Relaxed point defects in AlTe (C2/m)

Each is one defect in a periodic cell, named by the atoms that it adds and removes. Nearby atoms may have rearranged, and its site needn't be the most stable one. Unless it was free, the lattice is the bulk crystal's, which may come from another functional.

One Al vacancy (Al39Te40), relaxed in r2SCAN+rVV10:
79
Lattice="-9.1362 10.2278 -0.0242 0 -20.4556 0 -16.6286 10.2278 13.4836" pbc="T T T"
Te -2.671 -14.344 0.525
Te -2.671 -6.111 0.525
Te -2.641 -2.048 0.54
Te -2.641 2.048 0.54
Te -2.63 -10.228 0.769
Al -10.054 -6.127 0.824
Al -10.086 -2.056 0.824
Al -10.086 2.056 0.824
Al -10.054 6.127 0.824
Al -10.065 10.228 0.843
Al -12.577 -8.164 3.066
Al -12.54 -4.151 3.073
Al -12.54 4.151 3.073
Al -12.577 8.164 3.066
Te -8.825 -6.157 3.246
Te -8.825 6.157 3.246
Te -8.893 -10.228 3.276
Te -9.242 -1.887 3.331
Te -9.242 1.887 3.331
Te -5.144 -16.361 3.439
Te -5.144 -4.095 3.439
Te -5.095 0 3.445
Te -4.511 -12.054 3.627
Te -4.511 -8.402 3.627
Al -11.398 0 3.581
Al -10.324 -8.165 4.202
Al -10.296 -4.143 4.199
Al -10.296 4.143 4.199
Al -10.324 8.165 4.202
Al -14.078 -6.148 6.106
Al -14.078 6.148 6.106
Al -14.057 10.228 6.112
Al -14.052 -2.092 6.202
Al -14.052 2.092 6.202
Te -10.556 0 6.355
Te -15.762 -4.113 6.584
Te -15.693 0 6.615
Te -15.762 4.113 6.584
Te -15.744 8.197 6.59
Te -15.744 12.258 6.59
Te -10.095 -12.274 6.844
Te -10.095 -8.181 6.844
Te -10.128 -4.09 6.846
Te -10.128 4.09 6.846
Al -11.76 -10.228 7.346
Al -11.771 -6.142 7.335
Al -11.771 6.142 7.335
Al -11.809 -2.06 7.428
Al -11.809 2.06 7.428
Al -15.43 -8.188 9.219
Al -15.412 -4.075 9.212
Al -15.398 0 9.237
Al -15.412 4.075 9.212
Al -15.43 8.188 9.219
Te -20.654 0 10.014
Te -20.67 4.082 9.994
Te -20.67 16.373 9.994
Te -20.602 8.196 10.062
Te -20.602 12.26 10.062
Te -16.841 -6.126 10.171
Te -16.843 -2.041 10.184
Te -16.843 2.041 10.184
Te -16.841 6.126 10.171
Te -16.878 10.228 10.169
Al -13.197 -8.19 10.39
Al -13.167 -4.071 10.373
Al -13.164 0 10.416
Al -13.167 4.071 10.373
Al -13.197 8.19 10.39
Al -15.702 -10.228 12.611
Al -15.677 -6.137 12.609
Al -15.69 -2.062 12.635
Al -15.69 2.062 12.635
Al -15.677 6.137 12.609
Te -23.107 -2.037 12.92
Te -23.107 2.037 12.92
Te -23.084 6.13 12.9
Te -23.115 10.228 12.936
Te -23.084 14.326 12.9
